Relaxed point defects in Co8Ir (I4/mmm)

Each is one defect in a periodic cell, named by the atoms that it adds and removes. Nearby atoms may have rearranged, and its site needn't be the most stable one. Unless it was free, the lattice is the bulk crystal's, which may come from another functional.

Au in place of one Ir atom (AuCo64Ir7, net moment 126.9 μB), relaxed in r2SCAN:
72
Lattice="7.5674 0 -7.149 0 -7.5674 -7.149 -7.5674 0 -7.149" pbc="T T T"
Co -2.552 -7.565 -17.873
Ir 0.003 -7.565 -17.902
Co 2.559 -7.565 -17.872
Co 0.004 -5.01 -17.872
Co -3.769 -6.334 -16.088
Co -1.28 -6.282 -16.091
Co 1.286 -6.282 -16.091
Co 3.776 -6.334 -16.088
Co -1.228 -3.793 -16.089
Co 1.235 -3.792 -16.089
Au -7.564 -7.565 -14.297
Co -4.974 -7.566 -14.297
Co -2.541 -7.565 -14.297
Ir 0.003 -7.565 -14.297
Co 2.548 -7.565 -14.297
Co 4.981 -7.565 -14.297
Co -5.075 -5.076 -14.297
Co -2.491 -5.071 -14.297
Co 2.498 -5.071 -14.297
Co 0.004 -5.021 -14.297
Co 0.003 -2.588 -14.297
Co -2.486 -2.487 -14.297
Co -6.252 -6.253 -12.489
Co -3.769 -6.334 -12.505
Co -1.28 -6.282 -12.502
Co 1.286 -6.282 -12.502
Co 3.776 -6.334 -12.505
Co 6.259 -6.254 -12.489
Ir -3.78 -3.782 -12.52
Co -1.228 -3.793 -12.505
Co 1.235 -3.793 -12.505
Ir 3.787 -3.782 -12.52
Co -1.308 -1.31 -12.489
Co 1.315 -1.31 -12.489
Co -2.552 -7.565 -10.721
Ir 0.003 -7.565 -10.692
Co 2.559 -7.565 -10.721
Co -5.065 -5.067 -10.724
Co -2.495 -5.067 -10.721
Co 2.502 -5.067 -10.721
Co 5.072 -5.067 -10.724
Co 0.003 -5.01 -10.721
Co 0.004 -2.553 -10.723
Co -5.065 -2.496 -10.721
Co -2.495 -2.497 -10.724
Co 2.502 -2.496 -10.724
Co 5.072 -2.496 -10.721
Co -1.308 -6.254 -8.955
Co 1.315 -6.254 -8.956
Co -6.252 -1.31 -8.956
Co 6.259 -1.31 -8.955
Ir -3.78 -3.782 -8.924
Co -1.228 -3.771 -8.94
Co 1.235 -3.771 -8.939
Ir 3.787 -3.782 -8.924
Co -1.28 -1.281 -8.942
Co 1.286 -1.281 -8.942
Co -3.769 -1.23 -8.94
Co 3.776 -1.23 -8.939
Co -2.486 -5.076 -7.148
Co 0.003 -4.975 -7.148
Co -5.075 -2.487 -7.148
Co -2.491 -2.492 -7.148
Co 0.003 -2.543 -7.148
Co 2.498 -2.493 -7.148
Co -1.228 -3.771 -5.356
Co 1.235 -3.771 -5.356
Co -1.28 -1.281 -5.353
Co 1.286 -1.281 -5.353
Co -3.769 -1.23 -5.356
Co 3.776 -1.23 -5.356
Co 0.003 -2.553 -3.572

As in place of one Co atom (AsCo63Ir8, net moment 125.5 μB), relaxed in r2SCAN:
72
Lattice="7.5674 0 -7.149 0 -7.5674 -7.149 -7.5674 0 -7.149" pbc="T T T"
Ir 0.004 -7.563 -17.89
Co -0.004 -5.013 -17.873
Co -3.746 -6.375 -16.124
Co -1.276 -6.284 -16.095
Co 1.29 -6.277 -16.09
Co 3.783 -6.336 -16.088
Co -1.232 -3.787 -16.088
Co 1.231 -3.785 -16.088
Ir 0.005 -7.562 -14.298
Co 2.552 -7.555 -14.298
Co 5.014 -7.565 -14.298
Co -2.409 -5.08 -14.298
Co 2.498 -5.069 -14.298
Co 0.012 -5.015 -14.298
Co 0.002 -2.553 -14.298
Co -3.746 -6.375 -12.473
Co -6.29 -6.29 -12.487
Co -1.276 -6.284 -12.501
Co 1.29 -6.277 -12.506
Co 3.783 -6.336 -12.508
Co 6.278 -6.271 -12.512
Ir -3.787 -3.787 -12.522
Co -1.232 -3.787 -12.508
Co 1.231 -3.785 -12.508
Ir 3.779 -3.788 -12.505
Co -1.289 -1.289 -12.518
Co 1.296 -1.289 -12.512
Ir 0.004 -7.563 -10.706
Co -5.072 -5.072 -10.728
Co -2.495 -5.072 -10.729
Co 2.496 -5.072 -10.719
Co 5.073 -5.072 -10.718
Co -0.004 -5.013 -10.723
Co -0.003 -2.55 -10.725
Co -5.072 -2.495 -10.729
Co -2.506 -2.506 -10.745
Co 2.496 -2.495 -10.718
Co 5.061 -2.506 -10.703
Co -2.55 -0.003 -10.725
Co 2.554 -0.004 -10.724
Co 1.277 -6.29 -8.961
Co 1.192 -3.746 -8.975
Co -1.289 -6.271 -8.935
Ir -3.788 -3.788 -8.942
Co -1.244 -3.779 -8.942
Ir 3.781 -3.787 -8.925
Co -6.271 -1.289 -8.935
Co -1.289 -1.289 -8.944
Co 1.283 -1.276 -8.946
Co 6.278 -1.289 -8.929
Co -3.779 -1.244 -8.942
Co 3.78 -1.232 -8.939
Co -2.495 -5.068 -7.149
As 2.497 -5.071 -7.149
Co -0.048 -5.005 -7.149
Co -5.068 -2.495 -7.149
Co -2.501 -2.501 -7.149
Co -0.019 -2.539 -7.149
Co 5.071 -2.496 -7.149
Co 2.487 -2.409 -7.149
Co -5.005 -0.048 -7.149
Co -2.539 -0.019 -7.149
Co -1.244 -3.779 -5.356
Co -1.289 -1.289 -5.354
Co 1.283 -1.276 -5.352
Co -3.779 -1.244 -5.356
Co 3.78 -1.232 -5.359
Co 1.192 -3.746 -5.323
Co -0.003 -2.55 -3.573
Co -2.55 -0.003 -3.573
Co 2.554 -0.004 -3.574
Ir 0.001 0.001 0

As in place of one Ir atom (AsCo64Ir7, net moment 126.4 μB), relaxed in r2SCAN:
72
Lattice="7.5674 0 -7.149 0 -7.5674 -7.149 -7.5674 0 -7.149" pbc="T T T"
Co -2.549 -7.565 -17.874
Ir 0.003 -7.565 -17.877
Co 2.556 -7.565 -17.874
Co 0.004 -5.013 -17.874
Co -3.78 -6.335 -16.086
Co -1.284 -6.278 -16.083
Co 1.291 -6.278 -16.083
Co 3.787 -6.334 -16.087
Co -1.228 -3.782 -16.086
Co 1.235 -3.782 -16.087
As -7.563 -7.565 -14.296
Co -5.003 -7.566 -14.297
Co -2.559 -7.566 -14.297
Ir 0.003 -7.565 -14.297
Co 2.566 -7.565 -14.297
Co 5.01 -7.565 -14.297
Co -5.065 -5.067 -14.297
Co -2.496 -5.066 -14.297
Co 2.503 -5.066 -14.297
Co 0.003 -5.003 -14.297
Co 0.004 -2.559 -14.297
Co -2.496 -2.497 -14.297
Co -6.274 -6.275 -12.506
Co -3.78 -6.335 -12.507
Co -1.284 -6.278 -12.511
Co 1.291 -6.278 -12.511
Co 3.786 -6.334 -12.507
Co 6.281 -6.276 -12.506
Ir -3.78 -3.782 -12.503
Co -1.228 -3.782 -12.507
Co 1.235 -3.782 -12.507
Ir 3.787 -3.782 -12.503
Co -1.286 -1.287 -12.506
Co 1.294 -1.289 -12.505
Co -2.549 -7.565 -10.72
Ir 0.003 -7.565 -10.716
Co 2.556 -7.565 -10.72
Co -5.075 -5.076 -10.733
Co -2.486 -5.076 -10.711
Co 2.492 -5.076 -10.711
Co 5.082 -5.076 -10.733
Co 0.003 -5.013 -10.72
Co 0.003 -2.551 -10.725
Co -5.075 -2.487 -10.711
Co -2.486 -2.487 -10.734
Co 2.493 -2.487 -10.733
Co 5.082 -2.487 -10.711
Co -1.286 -6.276 -8.938
Co 1.294 -6.275 -8.939
Ir -3.78 -3.782 -8.942
Co -1.228 -3.781 -8.938
Co 1.234 -3.781 -8.937
Ir 3.787 -3.782 -8.941
Co -6.274 -1.288 -8.939
Co -1.284 -1.285 -8.934
Co 1.291 -1.285 -8.934
Co 6.281 -1.287 -8.938
Co -3.78 -1.229 -8.938
Co 3.786 -1.23 -8.937
Co -2.496 -5.066 -7.148
Co 0.003 -5.004 -7.148
Co 0.003 -2.56 -7.148
Co -5.065 -2.498 -7.148
Co -2.496 -2.497 -7.148
Co 2.503 -2.497 -7.148
Co -1.228 -3.781 -5.358
Co 1.234 -3.781 -5.358
Co -1.284 -1.285 -5.362
Co 1.291 -1.285 -5.362
Co -3.779 -1.229 -5.358
Co 3.786 -1.229 -5.358
Co 0.003 -2.551 -3.571

Mg in place of one Co atom (Co63Ir8Mg, net moment 125.5 μB), relaxed in r2SCAN:
72
Lattice="7.5674 0 -7.149 0 -7.5674 -7.149 -7.5674 0 -7.149" pbc="T T T"
Co -0.004 -5.016 -17.867
Co -3.745 -6.365 -16.137
Co -1.277 -6.276 -16.087
Co 1.294 -6.275 -16.088
Co 3.785 -6.331 -16.089
Co -1.219 -3.783 -16.089
Co 1.238 -3.784 -16.089
Ir 0.004 -7.565 -14.297
Co 2.557 -7.553 -14.297
Ir -7.536 -7.538 -14.297
Co -2.558 -7.549 -14.297
Mg -5.066 -5.067 -14.297
Co -2.427 -5.053 -14.297
Co 2.498 -5.071 -14.297
Co 5.059 -5.07 -14.297
Co 0.016 -5.012 -14.297
Co -2.505 -2.507 -14.297
Co 0.002 -2.544 -14.297
Co 2.499 -2.51 -14.297
Co -3.745 -6.365 -12.457
Co -6.307 -6.309 -12.455
Co -1.277 -6.276 -12.507
Co 1.294 -6.275 -12.506
Co 3.785 -6.331 -12.504
Co 6.277 -6.277 -12.505
Ir -3.758 -3.759 -12.475
Co -1.219 -3.783 -12.505
Co 1.238 -3.784 -12.504
Ir 3.782 -3.787 -12.502
Co -1.281 -1.283 -12.527
Co 1.292 -1.292 -12.505
Co -5.066 -5.068 -10.743
Co -2.48 -5.072 -10.719
Co 2.501 -5.068 -10.701
Co 5.087 -5.072 -10.725
Co -0.004 -5.016 -10.727
Co -5.07 -2.482 -10.719
Co -2.49 -2.492 -10.727
Co -0.002 -2.55 -10.724
Co 2.497 -2.482 -10.725
Co 5.077 -2.491 -10.718
Co -2.548 -0.003 -10.724
Ir -0.005 -0.007 -10.716
Co 2.553 -0.006 -10.718
Co 1.26 -6.309 -8.989
Ir 3.81 -3.759 -8.97
Co 1.204 -3.746 -8.988
Co -1.29 -6.277 -8.939
Ir -3.786 -3.787 -8.942
Co -1.238 -3.78 -8.942
Co -6.275 -1.292 -8.939
Co -1.287 -1.289 -8.921
Co 1.293 -1.279 -8.938
Co 6.286 -1.283 -8.918
Co -3.779 -1.24 -8.942
Co 3.786 -1.221 -8.94
Co -0.082 -5.005 -7.148
Co 0.02 -2.56 -7.148
Co -2.494 -2.496 -7.148
Co 2.516 -2.429 -7.148
Co -5.004 -0.084 -7.148
Co 5.025 0.001 -7.148
Co -1.238 -3.78 -5.354
Co -1.287 -1.289 -5.375
Co 1.293 -1.279 -5.358
Co -3.779 -1.24 -5.354
Co 3.786 -1.221 -5.356
Co 1.204 -3.746 -5.308
Co -0.002 -2.55 -3.572
Co -2.548 -0.003 -3.572
Ir -0.006 -0.007 -3.58
Co 2.553 -0.006 -3.578

Mg in place of one Ir atom (Co64Ir7Mg, net moment 126.1 μB), relaxed in r2SCAN:
72
Lattice="7.5674 0 -7.149 0 -7.5674 -7.149 -7.5674 0 -7.149" pbc="T T T"
Co 0 -5.011 -17.878
Co -3.772 -6.336 -16.092
Co -1.28 -6.288 -16.097
Co 1.28 -6.288 -16.097
Co 3.772 -6.336 -16.092
Co -1.231 -3.795 -16.092
Co 1.231 -3.795 -16.092
Co -2.493 -5.074 -14.298
Co 2.493 -5.074 -14.298
Co 0 -5.022 -14.298
Co 0 -2.594 -14.298
Co -6.258 -6.258 -12.493
Co -3.772 -6.336 -12.505
Co -1.28 -6.288 -12.499
Co 1.28 -6.288 -12.499
Co 3.772 -6.336 -12.505
Co 6.258 -6.258 -12.493
Ir -3.784 -3.784 -12.526
Co -1.231 -3.795 -12.505
Co 1.231 -3.795 -12.505
Ir 3.784 -3.784 -12.526
Co -1.309 -1.309 -12.493
Co 1.309 -1.309 -12.493
Ir 0 0 -10.776
Co -5.068 -5.068 -10.729
Co -2.499 -5.068 -10.718
Co 2.499 -5.068 -10.718
Co 5.068 -5.068 -10.729
Co 0 -5.011 -10.718
Co 0 -2.556 -10.729
Co -5.068 -2.499 -10.718
Co -2.499 -2.499 -10.729
Co 2.499 -2.499 -10.729
Co 5.068 -2.499 -10.718
Co -2.556 0 -10.729
Co 2.556 0 -10.729
Co -1.309 -6.258 -8.954
Co 1.309 -6.258 -8.954
Co -6.258 -1.309 -8.954
Co 6.258 -1.309 -8.954
Ir -3.784 -3.784 -8.921
Co -1.231 -3.772 -8.943
Co 1.231 -3.772 -8.943
Ir 3.784 -3.784 -8.921
Co -1.28 -1.28 -8.948
Co 1.28 -1.28 -8.948
Co -3.772 -1.231 -8.943
Co 3.772 -1.231 -8.943
Co -2.479 -5.088 -7.149
Co 2.479 -5.088 -7.149
Co 0 -4.974 -7.149
Co -5.088 -2.479 -7.149
Co -2.493 -2.493 -7.149
Co 0 -2.546 -7.149
Co 2.493 -2.493 -7.149
Co 5.088 -2.479 -7.149
Co -4.974 0 -7.149
Co -2.546 0 -7.149
Ir 0 0 -7.149
Co 2.546 0 -7.149
Co 4.974 0 -7.149
Co -1.231 -3.772 -5.356
Co 1.231 -3.772 -5.356
Co -3.772 -1.231 -5.356
Co 3.772 -1.231 -5.356
Co -1.28 -1.28 -5.35
Co 1.28 -1.28 -5.35
Co 0 -2.556 -3.569
Co -2.556 0 -3.569
Co 2.556 0 -3.569
Ir 0 0 -3.522
Mg 0 0 0

Li in place of one Co atom (Co63Ir8Li, net moment 126.1 μB), relaxed in r2SCAN:
72
Lattice="7.5674 0 -7.149 0 -7.5674 -7.149 -7.5674 0 -7.149" pbc="T T T"
Co -0.006 -5.014 -17.869
Co -3.763 -6.353 -16.11
Co -1.28 -6.28 -16.091
Co 1.289 -6.279 -16.087
Co 3.784 -6.337 -16.086
Co -1.231 -3.785 -16.086
Co 1.23 -3.784 -16.086
Co -2.559 -7.554 -14.298
Co -2.472 -5.068 -14.298
Co 2.492 -5.075 -14.298
Co 0 -5.015 -14.298
Co -0.004 -2.544 -14.298
Co -3.763 -6.353 -12.486
Co -6.282 -6.282 -12.494
Co -1.28 -6.28 -12.506
Co 1.289 -6.279 -12.509
Co 3.784 -6.337 -12.51
Co 6.277 -6.276 -12.508
Ir -3.79 -3.79 -12.513
Co -1.231 -3.785 -12.51
Co 1.23 -3.784 -12.51
Ir 3.779 -3.789 -12.51
Co -1.284 -1.284 -12.526
Co 1.291 -1.29 -12.508
Co -5.068 -5.068 -10.738
Co -2.491 -5.072 -10.723
Co 2.499 -5.068 -10.709
Co 5.076 -5.072 -10.725
Co -0.006 -5.014 -10.727
Co -0.004 -2.551 -10.725
Co -5.072 -2.491 -10.723
Co -2.507 -2.507 -10.742
Co 2.496 -2.491 -10.725
Co 5.06 -2.507 -10.705
Co -2.551 -0.004 -10.725
Ir 0 0 -10.728
Co 2.553 -0.006 -10.72
Co 1.285 -6.282 -8.953
Co 1.214 -3.763 -8.961
Co -1.29 -6.276 -8.939
Ir -3.789 -3.789 -8.937
Co -1.241 -3.78 -8.943
Ir 3.778 -3.79 -8.934
Co -6.276 -1.29 -8.939
Co -1.289 -1.289 -8.932
Co 1.288 -1.28 -8.942
Co 6.283 -1.284 -8.921
Co -3.78 -1.241 -8.943
Co 3.782 -1.231 -8.937
Ir 0.028 -7.539 -7.149
Co -2.498 -5.07 -7.149
Li 2.507 -5.06 -7.149
Co -0.039 -5.003 -7.149
Co 0.013 -2.559 -7.149
Co -5.07 -2.498 -7.149
Co -2.493 -2.493 -7.149
Co 2.5 -2.472 -7.149
Co 5.058 -2.509 -7.149
Co -5.003 -0.039 -7.149
Ir -0.003 -0.003 -7.149
Co 2.552 0 -7.149
Co 5.023 -0.004 -7.149
Co -1.241 -3.78 -5.355
Co -1.289 -1.289 -5.366
Co 1.288 -1.28 -5.356
Co -3.78 -1.241 -5.355
Co 3.782 -1.231 -5.361
Co 1.214 -3.763 -5.337
Co -0.004 -2.551 -3.573
Co -2.551 -0.004 -3.573
Ir 0 0 -3.57
Co 2.553 -0.006 -3.578

Li in place of one Ir atom (Co64Ir7Li, net moment 126.7 μB), relaxed in r2SCAN:
72
Lattice="7.5674 0 -7.149 0 -7.5674 -7.149 -7.5674 0 -7.149" pbc="T T T"
Co -2.55 -7.565 -17.875
Ir 0.003 -7.565 -17.917
Co 2.558 -7.565 -17.875
Co 0.003 -5.011 -17.875
Co -3.775 -6.335 -16.088
Co -1.279 -6.283 -16.09
Co 1.286 -6.283 -16.09
Co 3.782 -6.335 -16.088
Co -1.228 -3.787 -16.089
Co 1.234 -3.786 -16.088
Li -7.558 -7.562 -14.294
Co -5.01 -7.566 -14.297
Co -2.552 -7.566 -14.297
Ir 0.003 -7.565 -14.297
Co 2.56 -7.565 -14.297
Co 5.021 -7.566 -14.297
Co -5.085 -5.087 -14.297
Co -2.494 -5.067 -14.297
Co 2.502 -5.067 -14.297
Co 0.003 -5.008 -14.297
Co -2.477 -2.477 -14.297
Co 0.003 -2.548 -14.297
Co -6.278 -6.28 -12.523
Co -3.774 -6.334 -12.505
Co -1.279 -6.283 -12.503
Co 1.286 -6.283 -12.503
Co 3.781 -6.335 -12.505
Co 6.286 -6.282 -12.525
Ir -3.78 -3.782 -12.52
Co -1.227 -3.786 -12.506
Co 1.234 -3.787 -12.505
Ir 3.787 -3.782 -12.521
Co -1.28 -1.281 -12.527
Co 1.288 -1.283 -12.524
Co -2.551 -7.566 -10.719
Ir 0.003 -7.566 -10.678
Co 2.557 -7.566 -10.718
Co -5.07 -5.071 -10.731
Co -2.49 -5.072 -10.713
Co 2.497 -5.072 -10.713
Co 5.077 -5.072 -10.732
Co 0.003 -5.012 -10.719
Co 0.003 -2.552 -10.726
Co -5.07 -2.491 -10.713
Co -2.49 -2.491 -10.732
Co 2.497 -2.492 -10.732
Co 5.077 -2.492 -10.713
Co -1.281 -6.283 -8.919
Co 1.288 -6.282 -8.92
Ir -3.78 -3.782 -8.924
Co -1.228 -3.777 -8.94
Co 1.234 -3.777 -8.939
Ir 3.787 -3.782 -8.924
Co -6.28 -1.282 -8.92
Co -1.279 -1.281 -8.941
Co 1.286 -1.281 -8.941
Co 6.287 -1.281 -8.918
Co -3.775 -1.229 -8.94
Co 3.781 -1.229 -8.94
Co -2.476 -5.088 -7.148
Co 0.003 -5.013 -7.148
Co 0.003 -2.554 -7.148
Co -5.086 -2.477 -7.148
Co -2.495 -2.497 -7.148
Co 2.502 -2.497 -7.148
Co -1.227 -3.777 -5.356
Co 1.234 -3.776 -5.356
Co -1.279 -1.281 -5.355
Co 1.286 -1.281 -5.354
Co -3.775 -1.229 -5.356
Co 3.782 -1.229 -5.356
Co 0.003 -2.552 -3.57

Nb in place of one Co atom (Co63Ir8Nb, net moment 123.8 μB), relaxed in r2SCAN:
72
Lattice="7.5674 0 -7.149 0 -7.5674 -7.149 -7.5674 0 -7.149" pbc="T T T"
Co -0.004 -5.017 -17.87
Co -3.74 -6.375 -16.14
Co -1.28 -6.277 -16.084
Co 1.295 -6.273 -16.086
Co 3.785 -6.33 -16.091
Co -1.221 -3.781 -16.087
Co 1.239 -3.784 -16.091
Co -2.56 -7.555 -14.297
Ir 0.009 -7.56 -14.297
Co 5.024 -7.564 -14.297
Ir -7.541 -7.542 -14.297
Co 2.558 -7.535 -14.297
Nb -5.048 -5.05 -14.297
Co -2.398 -5.06 -14.297
Co 2.505 -5.064 -14.297
Co 5.05 -5.075 -14.297
Co 0.034 -5.01 -14.297
Co -2.501 -2.503 -14.297
Co 0.005 -2.545 -14.297
Co 2.494 -2.519 -14.297
Co -3.74 -6.375 -12.453
Co -6.314 -6.316 -12.451
Co -1.28 -6.277 -12.509
Co 1.295 -6.274 -12.508
Co 3.785 -6.33 -12.503
Co 6.28 -6.277 -12.506
Ir -3.762 -3.763 -12.482
Co -1.221 -3.781 -12.507
Co 1.239 -3.784 -12.503
Ir 3.783 -3.786 -12.496
Co -1.282 -1.284 -12.523
Co 1.292 -1.289 -12.506
Co -5.073 -5.074 -10.744
Co -2.485 -5.072 -10.725
Co 2.495 -5.074 -10.7
Co 5.082 -5.072 -10.719
Co -0.004 -5.017 -10.723
Co -5.07 -2.487 -10.725
Co -2.476 -2.477 -10.71
Co -0.005 -2.547 -10.731
Co 2.497 -2.487 -10.719
Co 5.092 -2.477 -10.735
Co -2.545 -0.007 -10.731
Ir -0.011 -0.012 -10.706
Co 2.552 -0.006 -10.721
Co 1.253 -6.315 -8.994
Ir 3.806 -3.763 -8.962
Co 1.194 -3.742 -8.991
Co -1.287 -6.277 -8.938
Ir -3.784 -3.786 -8.949
Co -1.236 -3.783 -8.939
Co -6.275 -1.289 -8.938
Co -1.289 -1.291 -8.922
Co 1.291 -1.281 -8.935
Co 6.285 -1.284 -8.922
Co -3.782 -1.238 -8.939
Co 3.788 -1.222 -8.938
Co -0.081 -5.006 -7.148
Co 0.014 -2.562 -7.148
Co -2.502 -2.503 -7.148
Co 2.508 -2.4 -7.148
Co -5.004 -0.083 -7.148
Co -1.236 -3.783 -5.357
Co -1.289 -1.291 -5.374
Co 1.292 -1.281 -5.36
Co -3.782 -1.238 -5.357
Co 3.788 -1.222 -5.358
Co 1.194 -3.742 -5.305
Co -0.005 -2.547 -3.564
Co -2.545 -0.007 -3.564
Ir -0.011 -0.012 -3.589
Co 2.552 -0.006 -3.574

Nb in place of one Ir atom (Co64Ir7Nb, net moment 124.5 μB), relaxed in r2SCAN:
72
Lattice="7.5674 0 -7.149 0 -7.5674 -7.149 -7.5674 0 -7.149" pbc="T T T"
Co 0 -5.012 -17.88
Co -3.777 -6.337 -16.086
Co -1.28 -6.288 -16.098
Co 1.28 -6.288 -16.098
Co 3.777 -6.337 -16.086
Co -1.23 -3.791 -16.086
Co 1.23 -3.791 -16.086
Co -2.488 -5.079 -14.298
Co 2.488 -5.079 -14.298
Co 0 -5.029 -14.298
Co 0 -2.595 -14.298
Co -6.255 -6.255 -12.487
Co -3.777 -6.337 -12.51
Co -1.28 -6.288 -12.498
Co 1.28 -6.288 -12.498
Co 3.777 -6.337 -12.51
Co 6.255 -6.255 -12.487
Ir -3.784 -3.784 -12.526
Co -1.23 -3.791 -12.51
Co 1.23 -3.791 -12.51
Ir 3.784 -3.784 -12.526
Co -1.312 -1.312 -12.487
Co 1.312 -1.312 -12.487
Ir 0 0 -10.777
Co -5.062 -5.062 -10.721
Co -2.505 -5.062 -10.726
Co 2.505 -5.062 -10.726
Co 5.062 -5.062 -10.721
Co 0 -5.012 -10.716
Co 0 -2.555 -10.731
Co -5.062 -2.505 -10.726
Co -2.505 -2.505 -10.721
Co 2.505 -2.505 -10.721
Co 5.062 -2.505 -10.726
Co -2.555 0 -10.731
Co 2.555 0 -10.731
Co -1.312 -6.255 -8.96
Co 1.312 -6.255 -8.96
Co -6.255 -1.312 -8.96
Co 6.255 -1.312 -8.96
Ir -3.784 -3.784 -8.921
Co -1.23 -3.777 -8.937
Co 1.23 -3.777 -8.937
Ir 3.784 -3.784 -8.921
Co -1.28 -1.28 -8.949
Co 1.28 -1.28 -8.949
Co -3.777 -1.23 -8.937
Co 3.777 -1.23 -8.937
Co -2.478 -5.09 -7.149
Co 2.478 -5.09 -7.149
Co 0 -4.972 -7.149
Co -5.09 -2.478 -7.149
Co -2.488 -2.488 -7.149
Co 0 -2.538 -7.149
Co 2.488 -2.488 -7.149
Co 5.09 -2.478 -7.149
Co -4.972 0 -7.149
Co -2.538 0 -7.149
Ir 0 0 -7.149
Co 2.538 0 -7.149
Co 4.972 0 -7.149
Co -1.23 -3.777 -5.361
Co 1.23 -3.777 -5.361
Co -3.777 -1.23 -5.361
Co 3.777 -1.23 -5.361
Co -1.28 -1.28 -5.349
Co 1.28 -1.28 -5.349
Co 0 -2.555 -3.567
Co -2.555 0 -3.567
Co 2.555 0 -3.567
Ir 0 0 -3.521
Nb 0 0 0
